Relaxed point defects in ZnGa3ON3 (P1)

Each is one defect in a periodic cell, named by the atoms that it adds and removes. Nearby atoms may have rearranged, and its site needn't be the most stable one. Unless it was free, the lattice is the bulk crystal's, which may come from another functional.

Zn in place of one O atom (Ga36N36O11Zn13, charge +3, atomic moments summing to 0.6 μB), loosely relaxed in r2SCAN:
96
Lattice="9.5924 -5.5389 0.0004 0.0018 11.0775 0.0001 6.3851 -0.0126 10.3934" pbc="T T T"
Zn 6.408 -0.009 0.015
Ga 9.484 -0.005 0.046
Ga 7.913 2.688 0.05
Zn 3.212 5.516 0.039
Zn 9.587 5.533 0.019
Ga 7.99 -2.772 0.099
Ga 3.094 -0.03 0.073
Ga 1.547 2.695 0.067
Ga 4.755 2.721 0.07
Ga 6.297 5.49 0.098
Ga 4.735 8.228 0.061
Ga 1.512 8.303 0.095
N 7.933 -2.849 2.017
N 3.195 -0.017 1.992
N 9.556 0.022 1.951
N 1.551 2.75 2.033
N 4.734 2.687 2
N 7.931 2.735 1.985
N 6.375 5.535 1.991
N 1.529 8.217 2.005
N 4.751 8.268 1.987
O 6.293 -0.009 2.065
O 9.48 5.523 2.101
O 3.107 5.551 2.064
Ga 9.505 -3.701 2.636
Ga 4.726 -0.977 2.638
Zn 7.991 -0.976 2.582
Ga 11.085 -0.883 2.583
Ga 3.177 1.791 2.615
Zn 4.784 4.552 2.587
Ga 7.872 4.556 2.646
Zn 1.595 10.081 2.56
Ga 9.534 1.818 2.651
Ga 6.323 1.851 2.656
Ga 6.352 7.342 2.652
Ga 3.127 7.41 2.666
N 11.133 -0.79 4.52
N 9.535 -3.773 4.625
N 4.796 -0.945 4.566
N 3.148 1.765 4.625
N 6.297 1.779 4.575
N 9.545 1.805 4.585
N 7.886 4.586 4.573
N 3.127 7.349 4.584
N 6.381 7.321 4.582
Zn 11.149 -2.64 4.719
O 7.947 -0.973 4.691
O 4.722 4.565 4.692
O 11.131 4.564 4.69
Ga 11.125 2.641 5.228
Ga 4.753 2.667 5.241
Zn 7.919 2.711 5.192
Ga 9.421 5.444 5.169
Ga 7.921 8.21 5.241
Zn 4.762 8.257 5.183
Ga 3.255 10.985 5.165
Ga 6.312 -0.002 5.265
Ga 9.56 0.025 5.258
Ga 12.703 0.023 5.256
Ga 6.367 5.538 5.257
Zn 11.124 6.934 6.503
N 9.635 5.566 7.145
N 12.621 5.571 7.135
N 6.377 -0.002 7.189
N 9.477 -0.043 7.18
N 12.789 -0.045 7.178
N 4.82 2.748 7.179
N 11.128 2.713 7.174
N 6.295 5.532 7.176
N 7.85 8.293 7.179
O 7.977 2.693 7.297
O 4.692 8.236 7.28
Zn 7.911 4.617 7.82
Zn 14.35 4.622 7.811
Ga 6.283 7.323 7.845
Ga 7.915 -0.946 7.87
Ga 14.355 -0.949 7.859
Zn 11.134 -0.79 7.855
Ga 6.383 1.784 7.888
Ga 9.569 1.765 7.86
Ga 12.693 1.768 7.87
Ga 11.137 4.496 7.903
Ga 13.055 -3.803 7.993
Ga 9.2 7.273 8.008
N 12.754 -3.74 9.832
N 7.969 -0.999 9.797
O 11.074 -1.028 9.85
N 14.372 -1.004 9.782
N 9.535 1.797 9.796
N 12.715 1.843 9.776
N 6.342 1.857 9.801
N 11.175 4.529 9.799
N 6.324 7.359 9.773
N 9.504 7.392 9.826
O 7.895 4.542 9.869
O 14.264 4.54 9.851

Zn in place of one O atom (Ga36N36O11Zn13, charge -1, atomic moments summing to 0.6 μB), loosely relaxed in r2SCAN:
96
Lattice="9.5924 -5.5389 0.0004 0.0018 11.0775 0.0001 6.3851 -0.0126 10.3934" pbc="T T T"
Ga 7.9 -2.807 0.048
Zn 0.043 0.03 0.011
Ga 4.746 2.743 0.046
Zn 3.203 5.475 0.028
Ga 4.81 8.093 0.004
Ga 1.615 8.307 0.041
Ga 9.494 0.019 0.08
Ga 3.136 0.17 0.115
Ga 7.988 2.744 0.065
Ga 1.475 2.769 0.073
Ga 6.353 5.433 0.079
Zn 6.57 0.224 0.22
N 7.905 -2.863 1.981
N 3.125 0.024 2.047
N 9.557 0.006 2.002
N 1.52 2.75 2.024
N 4.73 2.683 1.982
N 7.934 2.741 2.011
N 6.39 5.509 1.997
N 1.527 8.229 1.968
N 4.739 8.22 2.005
O 3.067 5.512 2.104
O 9.465 5.528 2.075
O 6.302 0.019 2.173
Ga 4.663 -0.984 2.619
Zn 7.982 -1.015 2.601
Ga 9.551 1.829 2.642
Zn 11.158 4.545 2.586
Zn 4.784 4.551 2.572
Ga 3.108 7.4 2.645
Ga 9.486 -3.691 2.651
Ga 11.064 -0.959 2.686
Ga 3.151 1.827 2.666
Ga 6.306 1.895 2.715
Ga 7.893 4.572 2.698
Ga 6.34 7.325 2.661
N 9.471 -3.765 4.564
N 4.735 -0.923 4.564
N 11.119 -0.905 4.625
N 3.189 1.8 4.587
N 6.302 1.804 4.623
N 9.554 1.83 4.564
N 7.933 4.617 4.615
N 6.359 7.323 4.601
N 3.095 7.362 4.563
O 7.906 -0.979 4.674
O 4.75 4.571 4.672
O 11.115 4.575 4.689
Zn 11.121 -2.854 5.098
Ga 9.519 0.045 5.204
Ga 12.724 0.034 5.202
Zn 7.933 2.739 5.232
Ga 12.78 5.532 5.243
Zn 4.738 8.278 5.193
Ga 6.267 -0.007 5.272
Ga 4.728 2.68 5.276
Ga 11.12 2.674 5.254
Ga 6.385 5.538 5.288
Ga 9.483 5.53 5.283
Ga 7.922 8.198 5.26
O 11.117 -3.029 7.141
N 9.441 0.003 7.109
N 12.81 -0.005 7.119
N 6.379 -0.025 7.197
N 4.718 2.734 7.21
N 11.126 2.713 7.191
N 6.276 5.507 7.206
N 9.571 5.483 7.195
N 12.686 5.479 7.156
N 7.937 8.267 7.201
Zn 11.113 -1.031 7.278
O 7.924 2.655 7.297
O 4.74 8.192 7.285
Ga 12.749 -3.808 7.848
Zn 7.927 4.607 7.822
Zn 14.328 4.612 7.805
Ga 14.304 -0.955 7.87
Ga 7.951 -0.949 7.863
Ga 6.295 1.775 7.878
Ga 9.559 1.762 7.875
Ga 12.695 1.761 7.868
Ga 11.139 4.566 7.853
Ga 6.362 7.309 7.854
Ga 9.501 7.28 7.88
Zn 11.273 -0.917 9.534
N 12.822 -3.906 9.769
N 8.032 -0.953 9.801
N 14.329 -0.968 9.822
N 6.311 1.889 9.792
N 9.45 1.991 9.788
N 12.778 1.959 9.774
N 11.194 4.533 9.79
N 9.514 7.301 9.792
N 6.36 7.372 9.794
O 14.363 4.533 9.872
O 7.831 4.586 9.884

Zn in place of one N atom (Ga36N35O12Zn13, charge +1), loosely relaxed in r2SCAN:
96
Lattice="9.5924 -5.5389 0.0004 0.0018 11.0775 0.0001 6.3851 -0.0126 10.3934" pbc="T T T"
Ga 7.925 -2.771 0.023
Zn 6.391 0.007 0.034
Ga 4.733 2.753 0.047
Ga 4.721 8.233 0.044
Ga 1.551 8.281 0.034
Ga 3.082 0.001 0.087
Ga 9.481 -0.01 0.065
Ga 7.902 2.681 0.051
Ga 6.274 5.511 0.066
N 1.544 2.745 1.948
O 9.43 5.337 1.861
N 7.946 -2.879 1.967
N 3.163 0.016 2.003
N 9.566 -0.013 1.979
N 4.707 2.688 1.986
N 7.908 2.694 1.988
N 6.363 5.542 1.981
N 1.538 8.198 1.962
N 4.752 8.28 1.994
O 6.278 -0.025 2.088
O 3.083 5.527 2.06
Ga 9.524 -3.895 2.249
Zn 1.585 10.064 2.545
Zn 7.99 -1.01 2.599
Ga 11.08 -0.955 2.643
Ga 3.128 1.827 2.649
Ga 9.546 1.805 2.634
Ga 7.841 4.522 2.625
Zn 4.774 4.556 2.574
Ga 3.127 7.398 2.641
Ga 4.678 -0.96 2.67
Ga 6.29 1.841 2.651
Ga 6.362 7.353 2.66
Zn 9.918 -3.544 4.501
N 7.899 4.593 4.55
N 4.719 -0.859 4.592
N 11.181 -0.786 4.562
N 6.261 1.842 4.573
N 9.565 1.822 4.571
N 3.069 1.86 4.615
N 3.176 7.379 4.561
N 6.437 7.403 4.598
O 7.869 -0.795 4.673
O 11.213 4.466 4.651
O 4.756 4.626 4.683
Ga 11.162 2.623 5.236
Ga 4.738 2.725 5.241
Zn 7.922 2.716 5.189
Ga 9.534 5.314 5.158
Zn 4.786 8.335 5.195
Ga 7.927 -2.668 5.338
Ga 9.567 0.04 5.257
Ga 6.243 0.069 5.28
Ga 12.757 0.099 5.259
Ga 6.425 5.601 5.265
Ga 12.75 5.56 5.26
Zn 11.54 -2.372 5.575
N 9.596 5.558 7.091
N 6.368 0.018 7.201
N 9.481 0.004 7.171
N 12.77 -0.002 7.18
N 11.125 2.739 7.171
N 4.711 2.76 7.182
N 6.275 5.55 7.172
N 12.669 5.54 7.17
O 7.924 2.705 7.29
O 4.717 8.221 7.285
N 7.869 8.318 7.265
O 11.164 -2.809 7.426
Ga 14.329 -0.927 7.848
Ga 9.55 1.8 7.828
Ga 11.13 4.593 7.826
Zn 14.313 4.632 7.778
Zn 7.937 4.676 7.765
Ga 9.472 7.348 7.832
Ga 12.782 -3.781 7.892
Ga 7.936 -0.914 7.86
Zn 11.114 -0.809 7.905
Ga 6.294 1.815 7.857
Ga 12.689 1.8 7.874
Ga 6.33 7.333 7.868
N 12.728 -3.74 9.805
N 7.998 -0.994 9.778
N 14.355 -0.982 9.78
N 9.524 1.814 9.767
N 6.317 1.864 9.785
N 12.695 1.853 9.783
N 11.148 4.547 9.764
O 14.222 4.512 9.835
O 7.866 4.563 9.836
N 6.312 7.353 9.798
N 9.523 7.392 9.754
O 11.069 -0.985 9.918
Zn 6.347 11.004 10.227
Ga 7.928 2.716 10.377
Zn 9.571 5.533 10.391

Zn in place of one N atom (Ga36N35O12Zn13, charge +3), loosely relaxed in r2SCAN:
96
Lattice="9.5924 -5.5389 0.0004 0.0018 11.0775 0.0001 6.3851 -0.0126 10.3934" pbc="T T T"
Zn 6.376 0.034 0.038
Ga 7.904 2.678 0.045
Zn 3.21 5.547 0.016
Ga 3.09 -0.009 0.092
Ga 9.475 0.019 0.052
Ga 4.761 2.754 0.056
Ga 6.273 5.508 0.076
Ga 4.695 8.243 0.061
Ga 1.547 8.277 0.057
Ga 9.398 -3.814 1.691
N 7.852 -2.806 1.932
N 3.169 0.009 2.006
N 9.558 0.014 1.97
N 4.718 2.693 1.993
N 7.915 2.726 1.99
O 9.464 5.44 1.988
N 6.378 5.539 1.985
N 1.515 8.222 1.98
N 4.726 8.284 2.002
O 6.275 -0.003 2.093
N 1.485 2.706 2.069
O 3.081 5.529 2.089
Zn 7.975 -0.96 2.585
Ga 11.077 -0.897 2.618
Ga 9.529 1.83 2.647
Zn 4.786 4.556 2.582
Ga 7.866 4.55 2.648
Ga 6.32 7.344 2.634
Ga 3.105 7.417 2.645
Zn 1.595 10.077 2.565
Ga 4.688 -0.96 2.676
Ga 3.178 1.801 2.657
Ga 6.309 1.856 2.668
Zn 10.112 -3.141 3.992
N 11.079 -0.967 4.572
N 4.739 -0.894 4.603
N 3.137 1.826 4.616
N 6.323 1.81 4.596
N 9.56 1.808 4.583
N 7.953 4.658 4.571
N 3.11 7.348 4.563
N 6.385 7.35 4.563
O 7.921 -0.937 4.69
O 4.734 4.584 4.692
O 11.13 4.602 4.667
Ga 12.698 0.047 5.245
Ga 11.125 2.674 5.241
Zn 7.951 2.754 5.22
Zn 4.743 8.29 5.189
Ga 6.274 0.023 5.299
Ga 9.557 0.037 5.281
Ga 4.791 2.682 5.271
Ga 9.499 5.473 5.287
Ga 12.779 5.54 5.275
Ga 6.39 5.564 5.257
Ga 7.878 8.257 5.262
Zn 11.62 -2.508 5.65
N 6.382 -0.008 7.234
N 9.493 0.002 7.183
N 12.757 -0.019 7.157
N 4.732 2.736 7.227
N 11.122 2.749 7.174
N 6.286 5.537 7.161
N 12.674 5.524 7.178
N 9.595 5.557 7.175
N 7.947 8.277 7.174
O 4.735 8.205 7.267
O 11.151 -2.827 7.449
O 7.911 2.689 7.361
Ga 7.965 -0.95 7.832
Ga 14.326 -0.916 7.821
Ga 9.564 1.795 7.844
Ga 12.695 1.791 7.85
Zn 14.309 4.605 7.775
Zn 7.927 4.663 7.792
Ga 6.352 7.325 7.838
Ga 12.783 -3.809 7.905
Zn 11.123 -0.815 7.917
Ga 6.302 1.781 7.911
Ga 11.14 4.583 7.851
Ga 9.488 7.326 7.899
N 14.348 -0.927 9.748
N 12.691 -3.743 9.805
N 8.02 -1.015 9.758
N 9.536 1.814 9.793
N 12.704 1.862 9.761
N 11.155 4.543 9.782
O 14.228 4.518 9.847
N 6.326 7.372 9.771
N 9.508 7.389 9.795
O 11.072 -0.983 9.923
N 6.295 1.859 9.949
O 7.871 4.561 9.886
Zn 6.36 10.9 10.2
Ga 14.183 -2.686 10.361
Ga 7.986 2.743 10.377

Zn in place of one N atom (Ga36N35O12Zn13, charge -1), loosely relaxed in r2SCAN:
96
Lattice="9.5924 -5.5389 0.0004 0.0018 11.0775 0.0001 6.3851 -0.0126 10.3934" pbc="T T T"
Zn 6.395 0 0.039
Ga 4.72 8.233 0.036
Ga 1.556 8.295 0.038
Ga 3.073 0.003 0.085
Ga 9.468 0.003 0.069
Ga 4.741 2.734 0.066
Ga 7.916 2.708 0.066
Ga 6.303 5.521 0.094
N 1.606 2.828 1.832
N 7.875 -2.797 1.852
O 9.417 5.446 1.862
N 3.141 0.034 1.997
N 9.564 0.017 1.98
N 4.717 2.693 1.997
N 7.924 2.741 2.005
N 6.382 5.558 2.007
N 1.535 8.25 1.973
N 4.744 8.303 1.987
O 6.262 0.009 2.083
O 3.092 5.566 2.053
Ga 9.506 -3.674 2.369
Zn 7.985 -0.995 2.591
Ga 11.089 -0.952 2.618
Ga 9.556 1.829 2.643
Ga 3.093 1.859 2.629
Zn 4.779 4.573 2.555
Zn 11.107 4.601 2.594
Ga 3.125 7.427 2.64
Ga 6.383 7.391 2.639
Ga 4.657 -0.934 2.66
Ga 6.305 1.87 2.659
Ga 7.903 4.591 2.675
Zn 9.913 -3.75 4.537
N 11.193 -0.795 4.544
N 4.694 -0.854 4.584
N 6.269 1.838 4.577
N 9.581 1.801 4.581
N 3.082 1.866 4.595
N 7.939 4.59 4.605
N 3.204 7.352 4.558
N 6.458 7.412 4.581
O 7.858 -0.791 4.651
O 11.227 4.39 4.676
O 4.768 4.616 4.675
Ga 9.568 0.005 5.232
Ga 12.759 0.068 5.246
Ga 11.191 2.587 5.246
Ga 4.726 2.717 5.221
Zn 7.938 2.711 5.181
Ga 6.451 5.607 5.246
Ga 12.694 5.561 5.247
Zn 4.807 8.334 5.18
Ga 8.018 -2.698 5.294
Ga 6.232 0.054 5.261
Ga 9.57 5.318 5.386
Zn 11.432 -2.426 5.532
N 6.357 -0.011 7.18
N 9.472 -0.022 7.152
N 12.76 -0.017 7.171
N 4.701 2.744 7.165
N 11.144 2.7 7.185
N 6.257 5.549 7.152
N 12.645 5.513 7.169
O 7.92 2.658 7.272
N 9.55 5.402 7.331
O 4.716 8.209 7.282
N 7.874 8.292 7.253
O 11.157 -2.821 7.438
Ga 7.925 -0.944 7.846
Ga 14.322 -0.936 7.821
Ga 6.286 1.788 7.821
Ga 9.557 1.771 7.812
Zn 7.855 4.618 7.813
Zn 14.302 4.625 7.771
Ga 9.472 7.282 7.806
Ga 12.762 -3.8 7.866
Zn 11.105 -0.835 7.889
Ga 12.703 1.773 7.883
Ga 11.143 4.538 7.9
Ga 6.337 7.328 7.861
N 14.356 -0.963 9.743
N 9.542 1.803 9.741
N 6.319 1.885 9.726
N 12.717 -3.75 9.776
N 7.987 -0.983 9.768
N 12.718 1.852 9.794
N 11.186 4.531 9.829
O 14.242 4.528 9.83
O 7.842 4.588 9.847
N 6.313 7.366 9.797
N 9.52 7.403 9.755
O 11.069 -0.979 9.912
Zn 6.362 -0.02 10.28
Ga 7.936 2.725 10.333
Ga 14.305 -2.775 10.362
Zn 9.573 5.53 10.366

Zn in place of one N atom (Ga36N35O12Zn13, charge -3), loosely relaxed in r2SCAN:
96
Lattice="9.5924 -5.5389 0.0004 0.0018 11.0775 0.0001 6.3851 -0.0126 10.3934" pbc="T T T"
Ga 7.963 -2.848 0.047
Zn 6.405 -0.039 0.012
Zn 3.139 5.48 0.04
Ga 4.731 8.199 0.038
Zn 9.612 -5.511 0.068
Ga 9.536 -0.052 0.099
Ga 3.141 -0.028 0.051
Ga 4.745 2.692 0.063
Ga 7.938 2.673 0.073
Ga 6.276 5.489 0.071
Ga 1.567 8.282 0.064
N 3.316 -0.114 1.949
N 7.751 -2.899 1.963
N 9.534 0.14 2.007
N 4.91 2.61 1.977
Zn 1.573 2.746 1.958
N 7.956 2.74 2.001
N 6.299 5.481 1.991
N 1.54 8.305 1.999
N 4.734 8.251 1.975
O 6.354 -0.061 2.086
O 9.364 5.403 2.082
O 3.144 5.702 2.084
Zn 8.094 -1.07 2.534
Zn 4.66 4.474 2.535
Zn 1.593 10.219 2.535
Ga 6.262 7.284 2.65
Ga 9.349 -3.739 2.69
Ga 4.779 -1.03 2.657
Ga 3.337 1.708 2.655
Ga 6.424 1.784 2.668
Ga 9.561 1.904 2.66
Ga 7.802 4.533 2.677
Ga 3.12 7.487 2.674
Ga 11.103 -0.785 2.752
N 4.756 -0.951 4.583
N 3.226 1.73 4.635
N 6.334 1.76 4.594
N 9.566 1.827 4.601
N 7.901 4.606 4.603
N 6.33 7.321 4.588
N 3.122 7.358 4.595
N 9.418 -3.783 4.661
O 7.935 -0.991 4.665
N 11.139 -0.822 4.708
O 4.718 4.568 4.675
O 11.133 4.582 4.671
Zn 11.13 -2.807 4.922
Ga 6.298 -0.043 5.239
Ga 4.744 2.658 5.229
Zn 7.932 2.735 5.202
Ga 11.145 2.687 5.231
Zn 4.741 8.272 5.239
Ga 9.554 0.016 5.259
Ga 12.699 0.03 5.308
Ga 6.354 5.536 5.251
Ga 9.472 5.517 5.266
Ga 12.801 5.502 5.284
Ga 7.892 8.191 5.276
N 6.38 -0.075 7.142
N 9.455 -0.063 7.154
N 12.799 -0.021 7.223
N 4.714 2.743 7.156
N 11.162 2.726 7.156
N 6.256 5.522 7.156
N 9.6 5.49 7.176
N 12.688 5.474 7.203
N 7.912 8.26 7.214
O 11.125 -2.899 7.267
O 7.939 2.636 7.275
O 4.746 8.198 7.315
Zn 11.127 -0.948 7.746
Zn 7.922 4.636 7.722
Ga 12.742 -3.782 7.815
Ga 6.261 1.729 7.764
Ga 9.607 1.728 7.76
Ga 9.509 7.296 7.846
Ga 7.925 -0.967 7.87
Ga 14.344 -0.975 7.88
Ga 12.706 1.768 7.889
Ga 11.129 4.556 7.87
Zn 14.341 4.62 7.85
Ga 6.364 7.291 7.876
N 9.644 1.714 9.633
N 6.25 1.782 9.622
O 7.858 4.617 9.689
N 12.713 -3.771 9.757
O 11.108 -1.054 9.826
N 7.981 -0.998 9.796
N 14.392 -1.027 9.808
N 12.749 1.83 9.786
N 11.15 4.505 9.799
N 6.343 7.341 9.799
N 9.521 7.369 9.768
O 14.272 4.511 9.891
Ga 7.933 2.621 10.188

Zn in place of one N atom (Ga36N35O12Zn13, charge +2, atomic moments summing to 0.7 μB), loosely relaxed in r2SCAN:
96
Lattice="9.5924 -5.5389 0.0004 0.0018 11.0775 0.0001 6.3851 -0.0126 10.3934" pbc="T T T"
Zn 6.375 0.03 0.044
Zn 3.2 5.55 0.021
Ga 3.092 -0.009 0.093
Ga 9.48 0.014 0.067
Ga 7.906 2.679 0.057
Ga 4.758 2.757 0.067
Ga 6.269 5.511 0.073
Ga 4.689 8.239 0.055
Ga 1.549 8.275 0.05
Ga 9.414 -3.807 1.684
N 7.849 -2.815 1.918
O 9.452 5.424 1.941
N 3.167 0.007 2.007
N 9.561 0.002 1.982
N 1.491 2.705 2.05
N 4.712 2.691 2.002
N 7.916 2.719 2
N 6.374 5.539 1.985
N 1.52 8.217 1.974
N 4.722 8.281 1.997
O 6.273 -0.006 2.095
O 3.068 5.519 2.085
Zn 7.98 -0.976 2.607
Zn 4.777 4.559 2.589
Ga 6.321 7.346 2.644
Zn 1.589 10.074 2.579
Ga 4.685 -0.961 2.682
Ga 11.061 -0.938 2.664
Ga 3.159 1.802 2.67
Ga 9.538 1.82 2.655
Ga 6.303 1.856 2.678
Ga 7.863 4.548 2.661
Ga 3.102 7.403 2.654
Zn 9.926 -3.459 4.072
N 4.748 -0.875 4.605
N 11.139 -0.872 4.592
N 3.156 1.83 4.623
N 6.313 1.844 4.604
N 9.571 1.817 4.59
N 7.961 4.644 4.58
N 3.145 7.353 4.57
N 6.399 7.375 4.572
O 7.887 -0.831 4.69
O 11.201 4.51 4.669
O 4.757 4.608 4.7
Zn 7.96 2.758 5.22
Ga 9.566 5.462 5.235
Zn 4.76 8.313 5.193
Ga 7.897 8.348 5.242
Ga 9.569 0.043 5.278
Ga 6.264 0.065 5.305
Ga 12.726 0.063 5.265
Ga 11.152 2.648 5.252
Ga 4.78 2.713 5.274
Ga 12.776 5.539 5.272
Ga 6.426 5.584 5.261
Zn 11.52 -2.51 5.52
N 6.378 0.006 7.243
N 9.495 0 7.185
N 12.77 -0.005 7.178
N 4.731 2.745 7.231
N 11.128 2.739 7.187
N 6.29 5.543 7.168
N 9.596 5.537 7.158
N 12.671 5.525 7.178
N 7.928 8.292 7.175
O 4.732 8.213 7.278
O 11.139 -2.83 7.378
O 7.916 2.685 7.365
Ga 7.963 -0.945 7.834
Ga 14.333 -0.91 7.829
Ga 9.567 1.789 7.847
Ga 11.135 4.583 7.85
Zn 14.307 4.615 7.776
Zn 7.937 4.664 7.779
Ga 6.354 7.332 7.839
Ga 12.761 -3.792 7.873
Zn 11.132 -0.835 7.89
Ga 6.3 1.794 7.916
Ga 12.698 1.794 7.871
Ga 9.48 7.319 7.86
N 12.683 -3.741 9.784
N 8.02 -1.012 9.76
N 14.351 -0.929 9.757
N 9.54 1.812 9.793
N 12.704 1.863 9.781
N 11.15 4.544 9.786
O 14.222 4.516 9.846
N 6.322 7.368 9.777
N 9.507 7.389 9.769
O 11.072 -0.987 9.913
N 6.3 1.863 9.945
O 7.868 4.564 9.877
Zn 6.356 10.902 10.198
Ga 14.181 -2.695 10.353
Ga 7.996 2.751 10.388

Zn in place of one N atom (Ga36N35O12Zn13, charge -2, atomic moments summing to 0.7 μB), loosely relaxed in r2SCAN:
96
Lattice="9.5924 -5.5389 0.0004 0.0018 11.0775 0.0001 6.3851 -0.0126 10.3934" pbc="T T T"
Ga 7.96 -2.848 0.038
Ga 3.116 -0.021 0.049
Zn 6.402 -0.036 0.009
Zn 3.139 5.49 0.024
Zn 9.595 5.549 0.04
Ga 4.725 8.212 0.037
Ga 9.533 -0.047 0.085
Ga 4.722 2.699 0.063
Ga 7.924 2.672 0.067
Ga 6.274 5.494 0.068
Ga 1.56 8.277 0.058
Zn 1.586 2.778 1.912
N 7.855 -2.921 1.967
N 3.282 -0.095 1.957
N 9.572 0.093 2.001
N 4.834 2.619 1.993
N 7.936 2.713 2.001
N 6.325 5.492 1.988
N 1.544 8.273 1.994
N 4.767 8.276 1.976
O 6.352 -0.058 2.089
O 9.378 5.362 2.07
O 3.181 5.72 2.075
Zn 8.096 -1.07 2.54
Zn 4.693 4.5 2.54
Zn 1.594 10.166 2.544
Ga 6.311 7.301 2.642
Ga 9.416 -3.841 2.694
Ga 4.769 -1.01 2.657
Ga 3.318 1.672 2.748
Ga 6.383 1.791 2.666
Ga 9.558 1.871 2.654
Ga 7.805 4.512 2.678
Ga 3.147 7.5 2.677
Ga 11.18 -0.755 2.757
N 9.442 -3.784 4.648
N 4.75 -0.944 4.581
N 6.322 1.766 4.592
N 9.565 1.819 4.593
N 7.908 4.607 4.602
N 6.343 7.328 4.578
N 3.128 7.36 4.597
O 7.939 -0.991 4.658
N 11.148 -0.826 4.704
N 3.216 1.734 4.676
O 4.72 4.572 4.671
O 11.139 4.578 4.673
Zn 11.13 -2.796 4.995
Ga 6.299 -0.043 5.234
Ga 4.747 2.671 5.239
Zn 7.934 2.73 5.196
Ga 11.142 2.681 5.232
Ga 6.358 5.542 5.243
Zn 4.753 8.274 5.236
Ga 9.558 0.014 5.26
Ga 12.706 0.034 5.319
Ga 9.481 5.512 5.27
Ga 12.8 5.492 5.304
Ga 7.905 8.191 5.266
N 6.378 -0.081 7.136
N 6.249 5.525 7.145
N 9.456 -0.062 7.156
N 12.795 -0.02 7.232
N 4.709 2.744 7.158
N 11.15 2.725 7.16
N 9.603 5.496 7.175
N 12.685 5.477 7.214
N 7.915 8.256 7.205
O 11.123 -2.891 7.271
O 7.931 2.636 7.274
O 4.738 8.198 7.315
Zn 7.918 4.642 7.69
Ga 12.739 -3.777 7.822
Zn 11.124 -0.941 7.763
Ga 6.255 1.722 7.751
Ga 9.594 1.728 7.77
Zn 14.338 4.615 7.848
Ga 7.925 -0.973 7.862
Ga 14.343 -0.973 7.878
Ga 12.698 1.772 7.892
Ga 11.125 4.554 7.874
Ga 6.359 7.292 7.869
Ga 9.507 7.298 7.851
N 6.229 1.769 9.607
N 9.603 1.733 9.654
O 7.851 4.643 9.655
N 12.707 -3.762 9.765
N 7.971 -1.002 9.792
O 11.093 -1.035 9.843
N 14.387 -1.025 9.81
N 12.725 1.834 9.795
N 11.147 4.508 9.803
N 6.33 7.344 9.797
N 9.52 7.377 9.769
O 14.261 4.508 9.889
Ga 7.875 2.66 10.135

Zn in place of one Ga atom (Ga35N36O12Zn13, charge -1), relaxed in r2SCAN:
96
Lattice="9.5924 -5.5389 0.0004 0.0018 11.0775 0.0001 6.3851 -0.0126 10.3934" pbc="T T T"
Ga 7.949 -2.795 0.045
Zn 6.401 -0.008 0.001
Ga 1.534 2.689 0.045
Ga 4.754 2.742 0.043
Ga 7.932 2.689 0.042
Ga 6.292 5.521 0.049
Ga 4.725 8.227 0.047
Ga 1.568 8.278 0.046
Ga 3.101 -0.026 0.054
Ga 9.503 -0.017 0.055
N 7.931 -2.852 1.976
N 3.186 0.001 1.973
N 9.58 0 1.975
N 1.545 2.734 1.991
N 4.731 2.687 1.977
N 7.938 2.735 1.989
N 6.38 5.538 1.967
N 1.526 8.229 1.989
N 4.751 8.282 2.005
O 6.284 -0.003 2.075
O 3.085 5.526 2.087
O 9.479 5.535 2.068
Zn 7.985 -0.987 2.573
Ga 3.156 1.81 2.647
Ga 9.551 1.811 2.649
Zn 4.785 4.556 2.568
Ga 6.356 7.349 2.643
Ga 3.119 7.399 2.648
Zn 1.592 10.093 2.569
Ga 9.512 -3.678 2.665
Ga 4.692 -0.963 2.668
Ga 11.087 -0.966 2.666
Ga 6.316 1.862 2.658
Ga 7.887 4.577 2.657
N 9.505 -3.745 4.576
N 4.743 -0.916 4.591
N 11.134 -0.919 4.586
N 3.171 1.796 4.576
N 6.312 1.797 4.576
N 9.562 1.795 4.583
N 7.936 4.623 4.573
N 3.115 7.329 4.573
N 6.366 7.33 4.57
O 7.933 -0.949 4.665
O 4.737 4.576 4.676
O 11.145 4.57 4.663
Zn 11.134 -2.81 5.228
Ga 4.735 2.667 5.24
Zn 7.941 2.745 5.197
Ga 11.134 2.668 5.237
Zn 4.747 8.27 5.194
Ga 6.29 0.002 5.267
Ga 9.586 0.001 5.263
Ga 12.68 -0.002 5.264
Ga 6.392 5.544 5.259
Ga 9.488 5.536 5.275
Ga 12.782 5.544 5.261
Ga 7.931 8.207 5.253
N 6.38 -0.006 7.184
N 9.486 -0.022 7.177
N 12.787 -0.018 7.182
N 4.748 2.736 7.177
N 11.139 2.714 7.176
N 9.591 5.45 7.156
N 6.288 5.521 7.174
N 12.688 5.517 7.175
N 7.867 8.311 7.153
O 11.214 -2.829 7.263
O 7.935 2.66 7.29
O 4.726 8.209 7.29
Ga 12.753 -3.757 7.833
Ga 7.934 -0.969 7.835
Ga 14.339 -0.956 7.839
Zn 11.134 -0.929 7.794
Ga 9.562 1.77 7.834
Zn 7.949 4.64 7.792
Ga 11.129 4.58 7.829
Zn 14.331 4.628 7.792
Ga 6.376 7.325 7.831
Ga 6.306 1.782 7.861
Ga 12.702 1.772 7.859
Zn 9.485 7.309 7.866
N 12.735 -3.731 9.779
N 7.973 -0.995 9.779
N 14.376 -0.998 9.78
N 9.533 1.805 9.777
N 6.328 1.855 9.778
N 12.725 1.852 9.778
N 11.176 4.532 9.775
N 6.334 7.347 9.778
N 9.529 7.398 9.848
O 11.087 -0.996 9.878
O 7.881 4.528 9.874
O 14.277 4.533 9.87
Zn 9.589 5.533 10.376
Zn 6.386 11.057 10.39
